Relaxed structures from a DFT study of the aqueous cleavage of the Ge-O bond of GeCl2(OH)-OGeH3 (a cluster model of GeO2) by HF2⁻; 3 further explicit waters

They can include metastable forms and fragments. Learned potentials proposed many of the starting structures.

The reactants' complex (2 Cl, 2 F, 2 Ge, 11 H and 5 O atoms, charge -1, singlet), relaxed in B3LYP-D4 in a continuum of water:
22
pbc="F F F"
O 0.999 2.051 0.766
Ge 1.153 0.653 1.804
Cl 0.649 1.3 3.802
Cl 3.191 -0.088 1.845
O 0.092 -0.658 1.304
Ge -0.367 -2.23 2.176
F -0.728 2.078 -3.177
F -1.706 0.097 -2.544
O 1.527 1.449 -1.736
O 0.493 -1.116 -1.508
O -2.336 0.365 0.094
H 1.206 1.842 -0.204
H -1.525 -1.856 3.107
H -0.77 -3.141 1.016
H 0.891 -2.686 2.925
H -1.206 1.154 -2.894
H 1.308 0.485 -1.698
H 0.339 -1.056 -0.544
H -0.342 -0.782 -1.908
H 0.8 1.816 -2.285
H -2.147 0.274 -0.866
H -1.52 0.049 0.526

An intermediate (2 Cl, 2 F, 2 Ge, 11 H and 5 O atoms, charge -1, singlet), relaxed in B3LYP-D4 in a continuum of water:
22
pbc="F F F"
O -1.453 0.087 -2.171
Ge -1.662 -0.48 -0.47
Cl -3.629 -0.443 0.524
Cl -2.036 -2.679 -1.273
O -0.251 -0.969 0.502
Ge 0.024 -2.488 1.49
F 2.51 1.947 1.373
F -1.392 1.286 0.024
O 0.968 1.372 -2.566
O 1.99 0.323 -0.292
O -0.122 2.129 2.323
H -1.557 -0.656 -2.788
H 0.65 -3.541 0.568
H 1.002 -2.001 2.569
H -1.33 -2.92 2.065
H 2.288 1.239 0.626
H 0.071 0.971 -2.486
H 0.821 2.329 -2.51
H 1.683 0.762 -1.131
H 1.192 -0.175 0.028
H 0.82 2.108 2.066
H -0.589 1.801 1.528

An intermediate (2 Cl, 2 F, 2 Ge, 11 H and 5 O atoms, charge -1, singlet), relaxed in B3LYP-D4 in a continuum of water:
22
pbc="F F F"
O -0.291 0.39 1.83
Ge 1.335 -0.475 0.867
Cl 1.931 -1.308 2.973
Cl 3.246 -1.295 -0.116
O 0.733 0.311 -0.714
Ge 0.88 2.091 -1.105
F 2.156 1.113 1.324
F 0.126 -0.983 -2.628
O -2.387 0.638 0.283
O 0.269 -1.949 0.55
O -1.986 -1.753 -0.928
H -0.055 1.274 2.155
H 0.228 2.892 0.029
H 2.364 2.432 -1.297
H 0.093 2.213 -2.42
H -1.534 -1.543 -1.766
H -2.353 -0.223 -0.214
H 0.379 -2.597 1.262
H -3.22 0.618 0.779
H -1.22 -1.918 -0.321
H -1.106 0.512 1.238
H 0.412 -0.441 -1.782

An intermediate (2 Cl, 2 F, 2 Ge, 11 H and 5 O atoms, charge -1, singlet), relaxed in B3LYP-D4 in a continuum of water:
22
pbc="F F F"
O 1.886 0.015 0.788
Ge 0.909 -1.47 0.241
Cl 2.06 -2.835 1.726
Cl -0.406 -3.233 -0.494
O -0.012 -0.296 -1.022
Ge 0.398 -0.085 -2.822
F 2.085 -1.82 -1.132
F -0.409 -1.096 1.495
O 0.606 2.273 1.529
O -1.468 1.615 -0.108
O -2.951 -0.201 1.364
H 1.146 3.016 1.22
H 1.804 0.515 -2.894
H 0.273 -1.477 -3.44
H -0.695 0.886 -3.283
H -0.802 1.982 0.527
H 2.497 -0.246 1.493
H 1.112 1.456 1.267
H -2.119 1.129 0.449
H -0.605 0.452 -0.644
H -2.074 -0.628 1.483
H -3.233 0.048 2.257

An intermediate (2 Cl, 2 F, 2 Ge, 11 H and 5 O atoms, charge -1, singlet), relaxed in B3LYP-D4 in a continuum of water:
22
pbc="F F F"
O -1.516 -0.715 -0.494
Ge 0.149 -1.872 -0.443
Cl 1.95 -3.314 -0.499
Cl -0.533 -2.509 1.697
O 1.122 -0.437 0.182
Ge 1.97 -0.23 1.77
F 0.438 -1.308 -2.162
F -0.941 -3.179 -1.131
O -1.559 1.287 1.284
O -1.53 1.124 -2.443
O 0.331 1.982 -0.638
H -1.557 -0.139 -1.313
H 0.955 0.257 2.819
H 3.009 0.866 1.468
H 2.641 -1.546 2.187
H -1.092 1.061 2.104
H -1.556 -0.058 0.261
H -0.894 1.775 0.748
H -0.848 1.612 -1.921
H -2.331 1.666 -2.383
H 0.708 1.087 -0.403
H 1.082 2.59 -0.692

The products' complex (2 Cl, 2 F, 2 Ge, 11 H and 5 O atoms, charge -1, singlet), relaxed in B3LYP-D4 in a continuum of water:
22
pbc="F F F"
O 1.268 0.018 1.704
Ge 1.888 -1.384 0.788
Cl 2.948 -3.017 1.82
Cl 1.64 -1.543 -1.397
O -1.221 1.104 -1.311
Ge -0.842 0.846 -3.075
F 3.471 -0.485 0.546
F 0.284 -2.313 1.005
O 0.868 2.198 0.075
O -2.027 -1.005 0.193
O -1.305 0.076 2.606
H 0.593 2.943 0.63
H -1.779 1.774 -3.867
H 0.636 1.197 -3.299
H -1.147 -0.632 -3.361
H -1.239 -1.571 0.305
H 0.345 -0.093 2.055
H -0.472 1.538 -0.828
H -1.725 -0.262 -0.392
H 1.063 1.464 0.707
H -1.719 -0.297 1.787
H -1.529 -0.553 3.309

An intermediate (2 Cl, 2 F, 2 Ge, 11 H and 5 O atoms, charge -1, singlet), relaxed in B3LYP-D4 in a continuum of water:
22
pbc="F F F"
O -1.019 0.629 -1.317
Ge 0.813 0.209 -1.291
Cl 1.296 2.463 -1.694
Cl 3.088 -0.299 -1.097
O 0.821 0.648 0.663
Ge 2.154 1.198 1.833
F 0.868 -0.104 -3.102
F -2.896 -0.752 -1.891
O -1.923 -2.147 0.399
O 0.348 -1.542 -0.909
O -1.346 -0.014 1.966
H -1.16 1.546 -1.599
H 2.992 2.211 1.058
H 2.921 -0.058 2.255
H 1.342 1.815 2.978
H -2.076 -0.169 -1.673
H -1.678 -0.794 1.444
H 1.138 -2.064 -0.705
H -2.558 -1.842 -0.275
H -0.043 0.406 1.138
H -1.049 -2.005 -0.054
H -2.032 0.666 1.873

An intermediate (2 Cl, 2 F, 2 Ge, 11 H and 5 O atoms, charge -1, singlet), relaxed in B3LYP-D4 in a continuum of water:
22
pbc="F F F"
O -0.319 -0.565 1.873
Ge -0.37 -1.716 0.395
Cl 1.407 -3.036 1.225
Cl -0.611 -3.126 -1.465
O 0.75 -0.586 -0.557
Ge 2.443 -0.102 -0.129
F -1.908 -0.794 -0.261
F -1.56 -2.797 1.319
O -1.733 1.68 -0.67
O -0.05 1.043 -2.47
O -0.306 2.026 1.389
H -0.914 -0.895 2.562
H 2.623 1.238 -0.867
H 3.419 -1.158 -0.676
H 2.588 0.079 1.388
H -1.159 1.949 0.158
H -1.94 0.706 -0.481
H -1.082 1.589 -1.465
H -0.496 0.579 -3.195
H 0.266 0.327 -1.839
H -0.743 2.502 2.112
H -0.305 1.055 1.654
